Relaxed crystal structures

Sr2YRuO6 (P21/c), relaxed in HSE06:
{"group": "P2_1/n", "cell": {"a": 5.747, "b": 5.791, "c": 8.143, "beta": 90.35}, "sites": [["Y", "2a", 0, 0, 0], ["Ru", "2d", 0, 0, 0.5], ["Sr", "4e", 0.4924, 0.0331, 0.7506], ["O", "4e", 0.7332, 0.1995, 0.4633], ["O", "4e", 0.8032, 0.7317, 0.4611], ["O", "4e", 0.0712, 0.0179, 0.2676]]}

Ag2RuSbO6 (Pm), relaxed in r2SCAN:
{"group": "Pm", "cell": {"a": 7.187, "b": 7.222, "c": 10.208, "beta": 90.15}, "sites": [["Ag", "1a", 0, 0, 0], ["Ag", "1a", 0.4393, 0, 0.9952], ["Ag", "1b", 0.4944, 0.5, 0.4982], ["Ag", "1b", 0.9118, 0.5, 0.5067], ["Ag", "2c", 0.2206, 0.2088, 0.2061], ["Ag", "2c", 0.7102, 0.2843, 0.7134], ["Ru", "1a", 0.4561, 0, 0.4739], ["Ru", "1a", 0.9504, 0, 0.4838], ["Ru", "2c", 0.7123, 0.2471, 0.2358], ["Sb", "1b", 0.4757, 0.5, 0.9778], ["Sb", "1b", 0.9757, 0.5, 0.9907], ["Sb", "2c", 0.2127, 0.2501, 0.7289], ["O", "1a", 0.1993, 0, 0.4252], ["O", "1a", 0.2283, 0, 0.803], ["O", "1a", 0.6978, 0, 0.5441], ["O", "1a", 0.7208, 0, 0.164], ["O", "1b", 0.1965, 0.5, 0.6527], ["O", "1b", 0.2304, 0.5, 0.062], ["O", "1b", 0.6997, 0.5, 0.3065], ["O", "1b", 0.7293, 0.5, 0.9076], ["O", "2c", 0.0307, 0.2952, 0.869], ["O", "2c", 0.4076, 0.2045, 0.5966], ["O", "2c", 0.4253, 0.3056, 0.8467], ["O", "2c", 0.4947, 0.1896, 0.3414], ["O", "2c", 0.5335, 0.2932, 0.0976], ["O", "2c", 0.8876, 0.1927, 0.3666], ["O", "2c", 0.9272, 0.3018, 0.1214], ["O", "2c", 0.9942, 0.1951, 0.6155]]}
